Relaxed point defects in SnNbO4 (Cm)

Each is one defect in a periodic cell, named by the atoms that it adds and removes. Nearby atoms may have rearranged, and its site needn't be the most stable one. Unless it was free, the lattice is the bulk crystal's, which may come from another functional.

Bi in place of one Sn atom (BiNb12O48Sn11, charge +1), loosely relaxed in r2SCAN:
72
Lattice="6.3296 -5.7474 6.2455 6.3296 5.7474 6.2455 -6.8898 -5.7474 6.2954" pbc="T T T"
O 1.165 -1.926 3.006
Sn -1.092 -1.92 3.204
Nb 1.745 -0.001 3.154
O 3.571 -0.001 3.804
O 1.603 -3.897 5.146
O -0.962 -1.92 5.239
O 1.596 -0.006 5.175
O -2.924 -3.838 5.81
O 3.761 -1.933 5.807
O 3.763 1.928 5.808
Nb 3.468 -3.83 6.03
Nb 3.492 -0.001 6.067
Bi 6.233 -5.749 6.264
Sn -0.253 -3.846 6.271
Sn -0.272 -0.005 6.307
O 4.827 -3.982 7.52
O 4.829 3.978 7.519
O -4.574 -5.753 7.616
O -1.972 -5.746 7.602
O 2.249 -3.817 7.61
O -1.863 -1.91 7.558
O 2.214 0.002 7.628
O 4.75 -0.004 7.557
O 0.871 -5.748 9.181
O 0.863 -1.921 9.212
O 7.477 -0.003 9.215
O 7.495 -3.826 9.252
Nb 8.079 -1.911 9.329
Nb 8.077 1.911 9.33
Nb 1.455 -7.664 9.362
O 5.922 -5.749 9.425
Nb 1.457 -3.831 9.363
Sn 5.238 -3.83 9.45
Nb 1.445 0.001 9.365
O -0.725 -7.66 9.512
Sn -1.372 -5.748 9.483
O -0.723 -3.837 9.51
Sn -1.376 -1.922 9.464
O 5.887 -1.916 9.47
Sn 5.223 -0.002 9.475
O 5.885 1.912 9.476
O 9.896 -1.965 10.031
O 9.895 1.958 10.032
O 3.29 -7.684 10.051
O 3.29 -3.813 10.052
O 3.259 -0.004 10.078
O 1.316 -7.635 11.377
O 1.314 -3.866 11.378
O 7.933 -1.858 11.392
O 1.268 0.007 11.398
O -1.219 -9.57 11.498
O -1.231 -5.748 11.517
O 5.369 -3.831 11.484
O -1.215 -1.93 11.498
O 5.344 -0.008 11.508
O 10.165 -0.002 11.94
O 3.45 -5.749 12.031
O 3.395 -1.914 12.058
Nb 3.216 -7.668 12.294
Nb 3.215 -3.836 12.296
Nb 9.798 -1.917 12.276
Nb 3.157 -0.005 12.328
Sn -0.522 -7.641 12.536
Sn -0.519 -3.857 12.54
Sn 6.081 -1.911 12.517
O 4.466 -3.837 13.804
O 1.91 -7.653 13.874
O 1.91 -3.853 13.875
O 8.581 -1.936 13.855
O 7.194 -3.828 15.456
Sn 4.951 -3.827 15.711
O 5.591 -5.748 15.767

Bi in place of one Sn atom (BiNb12O48Sn11, charge -1), loosely relaxed in r2SCAN:
72
Lattice="6.3296 -5.7474 6.2455 6.3296 5.7474 6.2455 -6.8898 -5.7474 6.2954" pbc="T T T"
Sn 0.117 -0.057 0.203
O 1.103 -1.961 2.894
Nb 1.747 -0.041 3.035
Sn -1.078 -1.977 3.195
O 3.448 0.504 3.886
O 1.599 -3.705 5.092
O 1.667 -0.373 5.073
O -1.055 -2.275 5.247
O -3.583 -3.723 5.649
O 3.874 -1.966 5.696
Nb 3.563 -3.886 6.019
Nb 3.506 -0.035 6.004
Sn -0.241 -0.076 6.069
O 3.721 1.926 6.095
Sn -0.147 -3.847 6.404
O -2.021 -4.822 7.268
O 4.886 -4.144 7.529
O 4.758 -0.213 7.53
O 2.431 -3.628 7.646
O -1.902 -2.083 7.582
O 2.167 -0.027 7.57
O 4.729 4.183 7.577
O -4.082 -6.081 7.791
O 0.966 -5.721 9.085
O 7.439 -3.894 9.14
Bi -1.549 -5.776 9.248
O 0.87 -1.939 9.206
O 5.903 1.878 9.19
Nb 1.502 -3.829 9.315
Nb 8.07 -1.965 9.35
Nb 1.486 -0.022 9.347
O 7.527 -0.03 9.311
Nb 8.091 1.905 9.338
Nb 1.474 -7.621 9.437
Sn 5.263 -3.862 9.446
O 5.913 -1.937 9.434
Sn 5.278 -0.019 9.408
Sn -1.379 -1.905 9.486
O -0.696 -3.789 9.808
O 5.855 -5.803 9.863
O -0.584 -7.851 9.985
O 3.319 0.028 10.018
O 9.932 1.917 10.003
O 3.313 -7.644 10.058
O 3.348 -3.781 10.079
O 9.882 -1.996 10.08
O 1.412 -7.117 11.416
O 1.428 -3.859 11.354
O 7.874 -2.133 11.402
O 1.284 -0.152 11.405
O 5.366 0.155 11.439
O -1.351 -10.074 11.517
O -1.318 -5.715 11.515
O 5.43 -3.694 11.51
O -1.346 -1.648 11.535
O 3.662 -5.701 12.126
O 3.53 -1.842 12.145
O 9.522 -0.008 12.07
Nb 3.23 0.088 12.186
Nb 3.197 -7.693 12.298
Sn -0.53 -7.572 12.32
Sn -0.492 -3.841 12.314
Nb 3.291 -3.813 12.321
Nb 9.791 -1.903 12.324
Sn 6.112 -1.937 12.562
O 1.875 -7.629 13.906
O 1.949 -3.899 13.859
O 4.565 -3.645 13.856
O 8.499 -2.01 13.906
O 5.654 -5.794 15.441
O 7.279 -3.875 15.541
Sn 5.015 -3.929 15.76

Bi in place of one Sn atom (BiNb12O48Sn11, atomic moments summing to 0.8 μB), loosely relaxed in r2SCAN:
72
Lattice="6.3296 -5.7474 6.2455 6.3296 5.7474 6.2455 -6.8898 -5.7474 6.2954" pbc="T T T"
Sn 0.126 -0.072 0.18
O 1.131 -1.924 2.869
Nb 1.746 0 3.031
Sn -1.072 -1.941 3.166
O 3.447 0.507 3.882
O 1.531 -3.7 5.099
O 1.648 -0.324 5.061
O -1.022 -2.234 5.226
O -3.472 -3.73 5.644
O 3.817 -1.975 5.731
Nb 3.499 -3.893 6.049
Nb 3.499 -0.035 5.992
Sn -0.218 -0.062 6.101
O 3.732 1.927 6.09
Sn -0.2 -3.853 6.248
O -1.836 -4.837 7.256
O 4.758 -0.185 7.514
O 4.725 -4.092 7.573
O 2.184 -3.727 7.607
O -1.821 -2.123 7.558
O 2.155 -0.039 7.57
O 4.724 4.203 7.555
O -4.039 -5.965 7.761
O 0.931 -5.751 9.121
O 7.426 -3.868 9.108
Bi -1.545 -5.822 9.249
O 5.905 1.908 9.19
O 0.877 -1.962 9.254
Nb 8.077 -1.944 9.339
O 7.526 -0.015 9.276
Nb 8.089 1.925 9.297
Nb 1.487 -7.655 9.441
Nb 1.484 -3.866 9.402
Nb 1.495 -0.043 9.35
Sn 5.277 -0.003 9.38
Sn 5.265 -3.84 9.457
Sn -1.365 -1.928 9.481
O 5.914 -1.92 9.451
O 5.862 -5.777 9.829
O -0.68 -3.821 9.798
O -0.584 -7.885 10.012
O 3.325 -0.034 10.028
O 9.892 1.923 10.036
O 3.327 -7.619 10.059
O 3.343 -3.765 10.082
O 9.893 -1.986 10.071
O 1.416 -7.17 11.433
O 1.437 -3.899 11.417
O 7.885 -2.15 11.378
O 1.302 -0.127 11.427
O 5.388 0.206 11.397
O -1.386 -10.086 11.547
O -1.328 -5.741 11.51
O 5.428 -3.7 11.523
O -1.331 -1.67 11.531
O 3.666 -5.699 12.148
O 9.492 -0.014 12.051
O 3.555 -1.827 12.158
Nb 3.242 0.092 12.197
Nb 3.213 -7.676 12.303
Sn -0.533 -7.601 12.322
Sn -0.528 -3.868 12.342
Nb 3.32 -3.806 12.327
Nb 9.796 -1.9 12.304
Sn 6.143 -1.946 12.563
O 1.933 -7.625 13.908
O 1.977 -3.873 13.874
O 4.571 -3.638 13.879
O 8.488 -2.017 13.901
O 5.66 -5.804 15.453
O 7.301 -3.89 15.561
Sn 4.992 -3.952 15.789
